Relaxed structures: In0.25Ga0.75As/Al0.875Ga0.125As0.75Sb0.25 on GaAs(001)

Each layer is strained to the substrate's lattice, and an alloy is one quasirandom cell.

Bulk Al0.875Ga0.125As0.75Sb0.25, strained in its (001) plane (14 Al, 12 As, 2 Ga and 4 Sb atoms), relaxed in r2SCAN+rVV10:
32
Lattice="7.9917 0 0 0 7.9917 0 0 0 11.8269" pbc="T T T"
Al 0.105 4.01 0.641
Al 0.092 7.975 0.633
Al 3.896 0.001 0.654
Ga 3.894 3.998 0.686
As 1.971 4.017 2.182
Sb 6.009 4.018 2.191
As 1.98 7.968 2.184
Sb 6.003 7.966 2.189
Al 1.917 2.011 3.57
Al 1.987 5.975 3.661
Al 6.118 1.994 3.792
Al 5.986 5.994 3.881
As 0.088 2.022 5.211
Sb 3.951 2.014 5.198
As 0.056 5.972 5.201
As 3.925 5.959 5.2
Al 0.112 7.987 6.594
Al 0.024 4.005 6.687
Al 3.866 7.883 6.677
Al 3.982 4.084 6.774
Sb 6.003 7.99 8.149
As 1.98 4.009 8.161
As 6.016 4.015 8.163
As 1.968 7.976 8.172
Al 1.997 2.006 9.569
Al 1.986 5.985 9.585
Al 5.99 2.101 9.695
Ga 6.007 5.924 9.701
As 0.047 2.01 11.056
As 3.944 2.016 11.061
As 0.052 5.981 11.053
As 3.949 5.978 11.06

A superlattice of the two layers (21 Al, 41 As, 20 Ga, 7 In and 7 Sb atoms), relaxed in r2SCAN:
96
Lattice="7.9917 0 0 0 7.9917 0 0 0 35.3272" pbc="T T T"
In 7.972 0 0.669
Ga 7.982 4.006 0.669
Ga 4.005 4.071 0.764
Ga 4.018 7.909 0.776
As 1.971 4.018 2.07
As 6.015 4.005 2.189
As 2.066 7.969 2.157
As 5.933 7.983 2.283
In 2.006 2.021 3.695
Ga 5.981 2.016 3.675
In 1.98 5.969 3.742
Ga 6.004 5.975 3.666
As 4.091 2.007 5.215
As 7.894 1.999 5.205
As 4.115 5.979 5.188
As 7.865 5.99 5.219
Ga 4.048 4.008 6.595
Ga 7.934 3.999 6.618
Ga 4.05 7.974 6.596
Ga 7.936 7.984 6.615
As 2.012 4.074 7.931
As 2.003 7.904 7.95
As 5.988 0.004 8.086
As 5.972 3.989 8.067
In 2.021 2.005 9.484
Ga 5.975 2.01 9.477
Ga 2.021 5.975 9.454
Ga 5.981 5.979 9.463
As 7.979 5.909 10.835
As 7.879 2.083 10.936
As 4.022 5.992 10.918
As 4.113 1.99 11.014
Ga 4.056 4.011 12.373
Ga 7.916 4.022 12.374
Ga 4.07 7.968 12.385
In 7.917 7.963 12.403
As 1.991 3.993 13.645
As 2.102 0.002 13.751
As 5.979 4.018 13.92
As 5.888 7.975 14.019
In 2.011 2.03 15.31
In 2.033 5.961 15.298
Ga 5.96 2.02 15.392
Ga 5.949 5.974 15.415
As 7.938 5.996 16.816
As 4.042 2.019 16.91
As 7.925 1.995 16.855
As 4.038 5.973 16.926
Al 0.05 4.019 18.22
Al 0.057 7.966 18.24
Al 3.919 0.005 18.298
Ga 3.955 3.991 18.34
As 1.955 4.017 19.731
As 1.965 7.968 19.767
Sb 6.008 7.963 19.839
Sb 6.035 4.02 19.86
Al 1.908 2.02 21.14
Al 1.98 5.967 21.234
Al 6.131 1.987 21.429
Al 5.989 6 21.522
As 0.11 2.023 22.811
Sb 3.936 2.017 22.778
As 0.072 5.971 22.799
As 3.908 5.956 22.789
Al 0.124 7.986 24.177
Al 0.031 4.005 24.273
Al 3.857 7.886 24.253
Al 3.976 4.082 24.354
Sb 6.004 0.001 25.711
As 1.981 4.009 25.739
As 6.017 4.014 25.731
As 1.969 7.978 25.746
Al 1.994 2.004 27.129
Al 1.987 5.989 27.144
Al 5.997 2.101 27.258
Ga 6.014 5.926 27.26
As 0.054 2.014 28.618
As 3.942 2.009 28.599
As 0.061 5.981 28.612
As 3.948 5.988 28.598
Al 3.893 0.003 30.02
Al 0.129 4.014 30.028
Ga 3.878 3.999 30.021
Al 0.102 7.976 30.01
Sb 5.985 4.026 31.495
Sb 6.001 7.966 31.538
As 2.003 4.023 31.568
As 1.989 7.969 31.56
Al 1.945 2.007 32.946
Al 2.02 5.988 33.05
Al 6.098 2.021 33.093
Al 5.961 5.974 33.193
As 0.055 2.096 34.479
As 0.019 5.904 34.471
Sb 3.99 1.99 34.573
As 3.971 5.996 34.592
